Relaxed crystal structures

CuSc2GaO5 (P-6m2), relaxed in r2SCAN:
{"group": "P-6m2", "cell": {"a": 3.26, "c": 11.568}, "sites": [["Cu", "1c", "1/3", "2/3", 0], ["O", "2h", "1/3", "2/3", 0.1573], ["Sc", "2g", 0, 0, 0.2436], ["O", "2i", "2/3", "1/3", 0.3301], ["Ga", "1f", "2/3", "1/3", 0.5], ["O", "1b", 0, 0, 0.5]]}

AuSc2GaO5 (P-6m2), relaxed in r2SCAN:
{"group": "P-6m2", "cell": {"a": 3.268, "c": 11.974}, "sites": [["Au", "1c", "1/3", "2/3", 0], ["O", "2h", "1/3", "2/3", 0.1707], ["Sc", "2g", 0, 0, 0.2526], ["O", "2i", "2/3", "1/3", 0.3361], ["Ga", "1f", "2/3", "1/3", 0.5], ["O", "1b", 0, 0, 0.5]]}

Y2AuGaO5 (P31m), relaxed in r2SCAN:
{"group": "P31m", "cell": {"a": 6.098, "c": 11.816}, "sites": [["Au", "3c", 0.6633, 0, 0], ["O", "3c", 0.6818, 0, 0.1712], ["O", "3c", 0.6469, 0, 0.8295], ["Y", "1a", 0, 0, 0.2744], ["Y", "2b", "1/3", "2/3", 0.245], ["Y", "1a", 0, 0, 0.7713], ["Y", "2b", "1/3", "2/3", 0.7307], ["O", "3c", 0.3545, 0, 0.3428], ["O", "3c", 0.3065, 0, 0.6599], ["Ga", "3c", 0.3317, 0, 0.5016], ["O", "1a", 0, 0, 0.4783], ["O", "2b", "1/3", "2/3", 0.5165]]}

AgAu2Sc6Ga3O15 (Cm), relaxed in r2SCAN:
{"group": "Cm", "cell": {"a": 5.653, "b": 9.792, "c": 11.968, "beta": 90.19}, "sites": [["Ag", "2a", 0.6676, 0, 0.0002], ["Au", "4b", 0.1663, 0.1664, 0.0002], ["O", "2a", 0.6751, 0, 0.1755], ["O", "4b", 0.16, 0.1618, 0.1703], ["O", "2a", 0.6587, 0, 0.825], ["O", "4b", 0.1731, 0.1714, 0.8303], ["Sc", "2a", -0.0043, 0, 0.2685], ["Sc", "4b", 0, 0.3346, 0.2472], ["Sc", "2a", -0.0012, 0, 0.7583], ["Sc", "4b", 0.0026, 0.3348, 0.7395], ["O", "2a", 0.3448, 0, 0.3375], ["O", "4b", 0.8264, 0.1753, 0.3377], ["O", "2a", 0.317, 0, 0.6631], ["O", "4b", 0.8425, 0.1607, 0.6632], ["Ga", "2a", 0.3326, 0, 0.5002], ["Ga", "4b", 0.8336, 0.1673, 0.5005], ["O", "2a", -0.0015, 0, 0.4824], ["O", "4b", 0.0005, 0.334, 0.5104]]}

La4GaIr3O12 (P-1), relaxed in r2SCAN:
{"group": "P-1", "cell": {"a": 5.537, "b": 5.725, "c": 7.911, "alpha": 88.87, "beta": 89.97, "gamma": 90.13}, "sites": [["Ir", "1a", 0, 0, 0], ["Ir", "1h", 0.5, 0.5, 0.5], ["Ir", "1b", 0, 0, 0.5], ["Ga", "1e", 0.5, 0.5, 0], ["La", "2i", 0.5215, 0.9414, 0.2476], ["La", "2i", 0.9928, 0.4411, 0.2481], ["O", "2i", 0.1051, 0.0225, 0.2501], ["O", "2i", 0.4174, 0.5168, 0.2434], ["O", "2i", 0.7011, 0.2141, 0.044], ["O", "2i", 0.8086, 0.6983, 0.4453], ["O", "2i", 0.2075, 0.301, 0.9572], ["O", "2i", 0.3066, 0.8006, 0.5525]]}

Cu5Ga2Al3O10 (C2/m), relaxed in r2SCAN:
{"group": "C2/m", "cell": {"a": 5.018, "b": 14.466, "c": 5.918, "beta": 106.39}, "sites": [["Al", "2a", 0, 0, 0], ["Al", "4g", 0, 0.1997, 0], ["Ga", "4g", 0, 0.3988, 0], ["Cu", "2d", 0, 0.5, 0.5], ["Cu", "4h", 0, 0.2972, 0.5], ["Cu", "4h", 0, 0.1001, 0.5], ["O", "4i", 0.3816, 0, 0.1744], ["O", "8j", 0.3846, 0.204, 0.1725], ["O", "8j", 0.4016, 0.4001, 0.1727]]}

AgAu2Sc6Ga3O15 (P-6m2), relaxed in r2SCAN:
{"group": "P-6m2", "cell": {"a": 3.262, "c": 36.049}, "sites": [["Ag", "1c", "1/3", "2/3", 0], ["O", "2h", "1/3", "2/3", 0.0575], ["Sc", "2g", 0, 0, 0.0853], ["O", "2i", "2/3", "1/3", 0.113], ["Ga", "2i", "2/3", "1/3", 0.1675], ["O", "2g", 0, 0, 0.1675], ["O", "2i", "2/3", "1/3", 0.222], ["Sc", "2g", 0, 0, 0.2498], ["O", "2h", "1/3", "2/3", 0.2771], ["Au", "2h", "1/3", "2/3", 0.3337], ["O", "2h", "1/3", "2/3", 0.3904], ["Sc", "2g", 0, 0, 0.4177], ["O", "2i", "2/3", "1/3", 0.4455], ["Ga", "1f", "2/3", "1/3", 0.5], ["O", "1b", 0, 0, 0.5]]}

AgAu2Sc6Ga3O15 (Cmc21), relaxed in r2SCAN:
{"group": "Cmc2_1", "cell": {"a": 9.792, "b": 5.654, "c": 23.942}, "sites": [["Ag", "4a", 0, 0.0201, 0.0001], ["Au", "8b", 0.1667, 0.496, 0.0001], ["O", "4a", 0, 0.0108, 0.0878], ["O", "8b", 0.1619, 0.4956, 0.0852], ["O", "4a", 0, 0.9896, 0.4125], ["O", "8b", 0.1715, 0.5043, 0.4151], ["Sc", "4a", 0, 0.3306, 0.1343], ["Sc", "8b", 0.3346, 0.335, 0.1236], ["Sc", "4a", 0, 0.3302, 0.3793], ["Sc", "8b", 0.3348, 0.3343, 0.3696], ["O", "4a", 0, 0.6793, 0.1688], ["O", "8b", 0.1753, 0.1608, 0.1688], ["O", "4a", 0, 0.649, 0.3316], ["O", "8b", 0.1606, 0.1749, 0.3317], ["Ga", "4a", 0, 0.6658, 0.2501], ["Ga", "8b", 0.1673, 0.1669, 0.2503], ["O", "4a", 0, 0.3319, 0.2412], ["O", "8b", 0.334, 0.3338, 0.2553]]}
